Relaxed crystal structures

RbScOF2 (P4/mmm), relaxed in r2SCAN:
{"group": "P4/mmm", "cell": {"a": 4.277, "c": 4.006}, "sites": [["Rb", "1d", 0.5, 0.5, 0.5], ["Sc", "1a", 0, 0, 0], ["O", "1b", 0, 0, 0.5], ["F", "2f", 0, 0.5, 0]]}

RbSc2NTe2 (P4/mmm), relaxed in r2SCAN:
{"group": "P4/mmm", "cell": {"a": 4.386, "c": 8.301}, "sites": [["Rb", "1b", 0, 0, 0.5], ["Sc", "2f", 0, 0.5, 0], ["N", "1a", 0, 0, 0], ["Te", "2h", 0.5, 0.5, 0.2438]]}

Rb2ScReO6 (Fm-3m), relaxed in r2SCAN:
{"group": "Fm-3m", "cell": {"a": 8.088}, "sites": [["Rb", "8c", 0.25, 0.25, 0.25], ["Re", "4b", 0.5, 0.5, 0.5], ["Sc", "4a", 0, 0, 0], ["O", "24e", 0.2666, 0, 0]]}

Rb2ScNpO6 (Fm-3m), relaxed in r2SCAN:
{"group": "Fm-3m", "cell": {"a": 8.357}, "sites": [["Rb", "8c", 0.25, 0.25, 0.25], ["Np", "4b", 0.5, 0.5, 0.5], ["Sc", "4a", 0, 0, 0], ["O", "24e", 0.2572, 0, 0]]}

RbHgScTe3 (Cmcm), relaxed in r2SCAN:
{"group": "Cmcm", "cell": {"a": 4.366, "b": 16.326, "c": 11.54}, "sites": [["Rb", "4c", 0, 0.7551, 0.25], ["Sc", "4a", 0, 0, 0], ["Hg", "4c", 0, 0.4541, 0.25], ["Te", "8f", 0, 0.3772, 0.0365], ["Te", "4c", 0, 0.0675, 0.25]]}

RbHgScSe3 (Cmcm), relaxed in r2SCAN:
{"group": "Cmcm", "cell": {"a": 4.092, "b": 15.451, "c": 10.787}, "sites": [["Rb", "4c", 0, 0.7443, 0.25], ["Sc", "4a", 0, 0, 0], ["Hg", "4c", 0, 0.4472, 0.25], ["Se", "8f", 0, 0.3804, 0.0322], ["Se", "4c", 0, 0.0616, 0.25]]}

RbCdScTe3 (Cmcm), relaxed in r2SCAN:
{"group": "Cmcm", "cell": {"a": 4.38, "b": 16.356, "c": 11.538}, "sites": [["Rb", "4c", 0, 0.7533, 0.25], ["Sc", "4a", 0, 0, 0], ["Cd", "4c", 0, 0.461, 0.25], ["Te", "8f", 0, 0.3783, 0.0405], ["Te", "4c", 0, 0.0691, 0.25]]}

Rb2ScOF3 (Immm), relaxed in r2SCAN:
{"group": "Immm", "cell": {"a": 4.04, "b": 4.246, "c": 14.066}, "sites": [["Rb", "4i", 0, 0, 0.352], ["Sc", "2a", 0, 0, 0], ["O", "2b", 0, 0.5, 0.5], ["F", "2d", 0.5, 0, 0.5], ["F", "4i", 0, 0, 0.1492]]}

Rb3ScOF4 (Immm), relaxed in r2SCAN:
{"group": "Immm", "cell": {"a": 4.043, "b": 6.291, "c": 13.148}, "sites": [["Rb", "2a", 0, 0, 0], ["Rb", "4j", 0.5, 0, 0.2849], ["Sc", "2c", 0.5, 0.5, 0], ["O", "2d", 0.5, 0, 0.5], ["F", "8l", 0, 0.2333, 0.3839]]}

RbCdScTe3 (Cmcm), relaxed in PBEsol:
{"group": "Cmcm", "cell": {"a": 4.303, "b": 16.145, "c": 11.295}, "sites": [["Rb", "4c", 0, 0.7558, 0.25], ["Sc", "4a", 0, 0, 0], ["Cd", "4c", 0, 0.4609, 0.25], ["Te", "8f", 0, 0.3768, 0.0381], ["Te", "4c", 0, 0.0711, 0.25]]}

RbCdScTe3 (R3m), relaxed in r2SCAN:
{"group": "R3m", "cell": {"a": 4.436, "c": 36.796}, "sites": [["Rb", "3a", 0, 0, 0], ["Te", "3a", 0, 0, 0.4037], ["Sc", "3a", 0, 0, 0.7798], ["Te", "3a", 0, 0, 0.1543], ["Cd", "3a", 0, 0, 0.2308], ["Te", "3a", 0, 0, 0.5962]]}

RbCdScTe3 (R-3m), relaxed in r2SCAN:
{"group": "R-3m", "cell": {"a": 4.436, "c": 73.603}, "sites": [["Rb", "3a", 0, 0, 0], ["Rb", "3b", 0, 0, 0.5], ["Te", "6c", 0, 0, 0.2981], ["Sc", "6c", 0, 0, 0.3899], ["Te", "6c", 0, 0, 0.0771], ["Cd", "6c", 0, 0, 0.1153], ["Te", "6c", 0, 0, 0.202]]}
